Relaxed structures from a DFT study of Ti substituting for Al at the Σ3 (112)[1-10] symmetric tilt grain boundary in CsCl-type RuAl

They can include metastable forms and reference structures, such as a clean host or a free molecule. Learned potentials proposed many of the starting structures, and made any amorphous part.

A slab (Al87Ru88Ti, net moment 7.4 μB), relaxed in r2SCAN with the first 24 atoms held:
176
Lattice="8.4373 5.1668 0 -8.4373 5.1668 0 0 0 38.54" pbc="T T F"
Al -1.054 2.571 17.3
Al 3.165 2.571 17.3
Al -1.054 7.738 17.3
Al 3.165 7.738 17.3
Ru -5.272 5.135 17.399
Ru -1.054 5.135 17.399
Ru 3.165 5.136 17.399
Ru 7.383 5.135 17.399
Al 1.055 0.956 18.665
Ru -3.163 3.521 18.657
Ru 1.055 3.522 18.657
Ru 5.274 3.521 18.657
Al -3.163 6.123 18.665
Al 1.055 6.123 18.665
Al 5.274 6.123 18.665
Ru 1.055 8.688 18.657
Ru -5.272 5.139 19.915
Ru -1.054 5.139 19.915
Ru 3.165 5.139 19.915
Ru 7.383 5.139 19.915
Al -1.054 2.576 20.02
Al 3.165 2.576 20.02
Al -1.054 7.743 20.02
Al 3.165 7.743 20.02
Al -3.173 2.496 6.511
Al 1.065 2.496 6.511
Ru -7.386 5.1 6.522
Ru -3.182 5.112 6.485
Ru 1.077 5.111 6.484
Ru 5.282 5.1 6.521
Al -3.162 7.675 6.489
Al 1.053 7.675 6.487
Ru -5.28 3.537 7.534
Ru -1.055 3.484 7.544
Ru 3.171 3.536 7.535
Ru -1.054 8.703 7.541
Ti -1.053 6.036 7.639
Al -5.273 6.108 7.647
Al 3.169 6.107 7.646
Al -1.054 0.919 7.658
Ru 1.055 1.723 8.87
Al -3.165 4.304 8.864
Al 1.058 4.303 8.864
Al 5.273 4.308 8.895
Ru -3.168 6.904 8.864
Ru 1.061 6.902 8.862
Ru 5.275 6.891 8.871
Al 1.057 9.473 8.897
Al -1.053 2.6 10.034
Al 3.159 2.615 10.027
Al -1.052 7.779 10.027
Al 3.172 7.781 10.028
Ru -5.268 5.184 10.06
Ru -1.054 5.18 10.06
Ru 3.16 5.184 10.061
Ru 7.383 5.177 10.072
Al 1.058 0.855 11.299
Ru -3.158 3.443 11.272
Ru 1.051 3.443 11.273
Ru 5.274 3.434 11.283
Al -3.164 6.022 11.296
Al 1.058 6.023 11.296
Al 5.272 6.022 11.299
Ru 1.056 8.6 11.283
Ru -1.053 1.726 12.481
Al -5.271 4.316 12.492
Al -1.054 4.307 12.507
Al 3.163 4.316 12.492
Ru -5.271 6.899 12.477
Ru -1.054 6.891 12.476
Ru 3.164 6.898 12.477
Al -1.054 9.478 12.499
Al -3.163 2.57 13.727
Al 1.056 2.57 13.728
Ru -7.382 5.159 13.729
Ru -3.164 5.159 13.727
Ru 1.054 5.158 13.727
Ru 5.273 5.159 13.729
Al -3.162 7.735 13.733
Al 1.054 7.735 13.733
Al -1.056 0.873 14.91
Ru -1.054 3.448 14.925
Ru -5.272 3.45 14.921
Ru 3.164 3.45 14.921
Al -5.275 6.042 14.907
Al -1.056 6.04 14.908
Al 3.162 6.042 14.907
Ru -1.054 8.615 14.922
Al -3.165 4.267 16.14
Al 1.055 4.267 16.14
Al 5.273 4.267 16.141
Al 1.055 9.434 16.141
Ru 1.054 1.681 16.205
Ru -3.165 6.847 16.205
Ru 1.054 6.847 16.206
Ru 5.272 6.848 16.204
Ru 1.054 1.69 21.119
Ru -3.165 6.856 21.119
Ru 1.054 6.856 21.119
Ru 5.273 6.856 21.119
Al -3.164 4.277 21.177
Al 1.054 4.277 21.177
Al 5.273 4.277 21.177
Al 1.054 9.444 21.177
Al -1.056 0.877 22.4
Ru -5.273 3.457 22.395
Ru -1.055 3.457 22.395
Ru 3.164 3.457 22.395
Al -5.275 6.044 22.4
Al -1.056 6.044 22.4
Al 3.162 6.044 22.4
Ru -1.055 8.624 22.395
Al -3.164 2.584 23.592
Al 1.055 2.584 23.592
Ru -7.383 5.172 23.595
Ru -3.164 5.172 23.595
Ru 1.054 5.172 23.595
Ru 5.273 5.172 23.595
Al -3.164 7.75 23.592
Al 1.055 7.75 23.592
Ru -1.054 1.735 24.824
Al -5.273 4.318 24.824
Al -1.054 4.318 24.824
Al 3.164 4.318 24.824
Ru -5.273 6.902 24.824
Ru -1.054 6.902 24.824
Ru 3.165 6.902 24.824
Al -1.054 9.485 24.824
Al 1.056 0.861 26.032
Ru -3.163 3.443 26.049
Ru 1.056 3.443 26.049
Ru 5.274 3.443 26.049
Al -3.163 6.027 26.032
Al 1.056 6.027 26.032
Al 5.275 6.028 26.032
Ru 1.056 8.61 26.049
Al -1.053 2.589 27.251
Al 3.165 2.589 27.251
Ru -5.272 5.167 27.255
Ru -1.053 5.167 27.254
Ru 3.165 5.167 27.255
Ru 7.384 5.167 27.255
Al -1.053 7.756 27.251
Al 3.165 7.756 27.251
Ru 1.056 1.742 28.466
Al -3.162 4.338 28.51
Al 1.056 4.338 28.51
Al 5.275 4.338 28.51
Ru -3.163 6.909 28.466
Ru 1.056 6.909 28.466
Ru 5.274 6.909 28.466
Al 1.056 9.505 28.51
Al -1.054 0.858 29.638
Al -5.272 6.027 29.639
Al -1.054 6.025 29.637
Al 3.165 6.027 29.639
Ru -5.272 3.454 29.677
Ru -1.054 3.453 29.677
Ru 3.165 3.454 29.677
Ru -1.053 8.619 29.677
Al -3.163 2.675 30.885
Al 1.057 2.675 30.885
Al -3.163 7.842 30.885
Al 1.058 7.842 30.885
Ru -7.383 5.276 31.017
Ru -3.164 5.277 31.017
Ru 1.053 5.276 31.017
Ru 5.273 5.276 31.017
Ru -1.054 1.643 32.009
Al -5.274 4.206 32.041
Al -1.056 4.204 32.042
Al 3.163 4.206 32.041
Ru -5.272 6.811 32.01
Ru -1.053 6.809 32.008
Ru 3.166 6.811 32.011
Al -1.056 9.371 32.042

A slab (Al87Ru88Ti, net moment 7 μB), relaxed in r2SCAN with the first 24 atoms held:
176
Lattice="8.4373 5.1668 0 -8.4373 5.1668 0 0 0 38.54" pbc="T T F"
Al -1.054 2.571 17.3
Al 3.165 2.571 17.3
Al -1.054 7.738 17.3
Al 3.165 7.738 17.3
Ru -5.272 5.135 17.399
Ru -1.054 5.135 17.399
Ru 3.165 5.136 17.399
Ru 7.383 5.135 17.399
Al 1.055 0.956 18.665
Ru -3.163 3.521 18.657
Ru 1.055 3.522 18.657
Ru 5.274 3.521 18.657
Al -3.163 6.123 18.665
Al 1.055 6.123 18.665
Al 5.274 6.123 18.665
Ru 1.055 8.688 18.657
Ru -5.272 5.139 19.915
Ru -1.054 5.139 19.915
Ru 3.165 5.139 19.915
Ru 7.383 5.139 19.915
Al -1.054 2.576 20.02
Al 3.165 2.576 20.02
Al -1.054 7.743 20.02
Al 3.165 7.743 20.02
Al -3.165 2.481 6.499
Al 1.054 2.481 6.499
Ru -7.38 5.085 6.529
Ru -3.161 5.086 6.529
Ru 1.057 5.085 6.529
Ru 5.276 5.085 6.529
Al -3.165 7.647 6.499
Al 1.053 7.647 6.499
Ru -5.274 3.552 7.521
Ru -1.055 3.552 7.521
Ru 3.163 3.552 7.521
Ru -1.056 8.719 7.521
Al -1.052 0.952 7.648
Al -5.271 6.118 7.648
Al -1.053 6.118 7.648
Al 3.166 6.118 7.648
Ru 1.056 1.725 8.864
Al -3.163 4.298 8.901
Al 1.055 4.298 8.901
Al 5.274 4.298 8.901
Ru -3.162 6.892 8.864
Ru 1.056 6.892 8.864
Ru 5.275 6.892 8.864
Al 1.055 9.464 8.901
Al -1.053 2.618 10.022
Al 3.166 2.618 10.023
Al -1.053 7.785 10.023
Al 3.166 7.785 10.022
Ru -5.272 5.188 10.065
Ru -1.054 5.188 10.065
Ru 3.165 5.188 10.065
Ru 7.383 5.188 10.065
Al 1.056 0.855 11.297
Ru -3.163 3.435 11.286
Ru 1.055 3.435 11.286
Ru 5.274 3.435 11.286
Al -3.163 6.021 11.297
Al 1.056 6.021 11.297
Al 5.274 6.021 11.297
Ru 1.055 8.602 11.286
Ru -1.054 1.732 12.478
Al -5.273 4.317 12.492
Al -1.054 4.317 12.492
Al 3.164 4.317 12.493
Ru -5.272 6.898 12.478
Ru -1.054 6.898 12.478
Ru 3.165 6.898 12.478
Al -1.054 9.484 12.493
Al -3.163 2.568 13.734
Al 1.056 2.568 13.734
Ru -7.383 5.159 13.729
Ru -3.164 5.159 13.729
Ru 1.054 5.159 13.729
Ru 5.273 5.159 13.729
Al -3.163 7.735 13.734
Al 1.056 7.735 13.734
Al -1.056 0.876 14.909
Ru -5.273 3.451 14.921
Ru -1.054 3.451 14.921
Ru 3.164 3.451 14.921
Al -5.275 6.042 14.909
Al -1.056 6.043 14.909
Al 3.162 6.043 14.909
Ru -1.054 8.618 14.921
Al -3.164 4.268 16.141
Al 1.054 4.268 16.141
Al 5.273 4.268 16.141
Al 1.055 9.434 16.141
Ru 1.054 1.681 16.205
Ru -3.165 6.848 16.205
Ru 1.054 6.848 16.205
Ru 5.272 6.848 16.205
Ru 1.054 1.688 21.118
Ru -3.165 6.855 21.119
Ru 1.054 6.855 21.119
Ru 5.273 6.855 21.119
Al -3.164 4.276 21.178
Al 1.054 4.275 21.177
Al 5.273 4.275 21.177
Al 1.054 9.442 21.176
Al -1.056 0.877 22.401
Ru -5.274 3.456 22.396
Ru -1.054 3.456 22.396
Ru 3.164 3.456 22.396
Al -5.275 6.042 22.401
Al -1.056 6.042 22.4
Al 3.163 6.042 22.4
Ru -1.055 8.623 22.397
Al -3.164 2.58 23.592
Al 1.055 2.58 23.592
Ru -7.383 5.168 23.593
Ru -3.165 5.169 23.596
Ru 1.055 5.169 23.596
Ru 5.273 5.169 23.593
Al -3.164 7.747 23.59
Al 1.055 7.747 23.59
Ru -1.053 1.734 24.824
Al -5.273 4.316 24.826
Al -1.055 4.317 24.827
Al 3.165 4.316 24.826
Ru -5.272 6.899 24.825
Ru -1.054 6.899 24.823
Ru 3.164 6.899 24.823
Al -1.055 9.486 24.83
Al 1.053 0.855 26.03
Ru -3.164 3.439 26.049
Ru 1.057 3.44 26.049
Ru 5.275 3.438 26.045
Al -3.161 6.024 26.035
Al 1.055 6.025 26.035
Al 5.277 6.021 26.029
Ru 1.055 8.606 26.045
Al -1.053 2.587 27.249
Al -1.053 7.751 27.242
Al 3.169 2.587 27.251
Ru -5.272 5.167 27.255
Ru -1.053 5.165 27.26
Ru 3.166 5.167 27.255
Ru 7.384 5.164 27.269
Al 3.162 7.753 27.25
Ru 1.052 1.734 28.465
Al -3.162 4.332 28.511
Al 1.056 4.333 28.511
Al 5.27 4.324 28.495
Ru -3.154 6.907 28.475
Ru 1.047 6.908 28.475
Ru 5.279 6.901 28.464
Al 1.061 9.491 28.494
Al -5.263 6.028 29.641
Al 3.157 6.029 29.641
Al -1.053 0.879 29.666
Ru -5.27 3.448 29.669
Ru 3.162 3.448 29.67
Ru -1.053 3.455 29.676
Al -1.053 6.024 29.652
Ru -1.054 8.637 29.716
Al -3.157 2.655 30.885
Al 1.052 2.655 30.887
Al -3.196 7.812 30.908
Al 1.091 7.811 30.909
Ru -7.374 5.241 30.986
Ru 5.266 5.241 30.987
Ru -3.177 5.259 31.013
Ru 1.069 5.259 31.013
Al -5.274 4.185 32.038
Al 3.166 4.186 32.038
Al -1.055 4.263 32.027
Ru -5.296 6.791 32.018
Ru 3.193 6.791 32.017
Ru -1.054 6.863 32.014
Ti -1.051 9.43 32.005
Ru -1.053 1.704 32.056
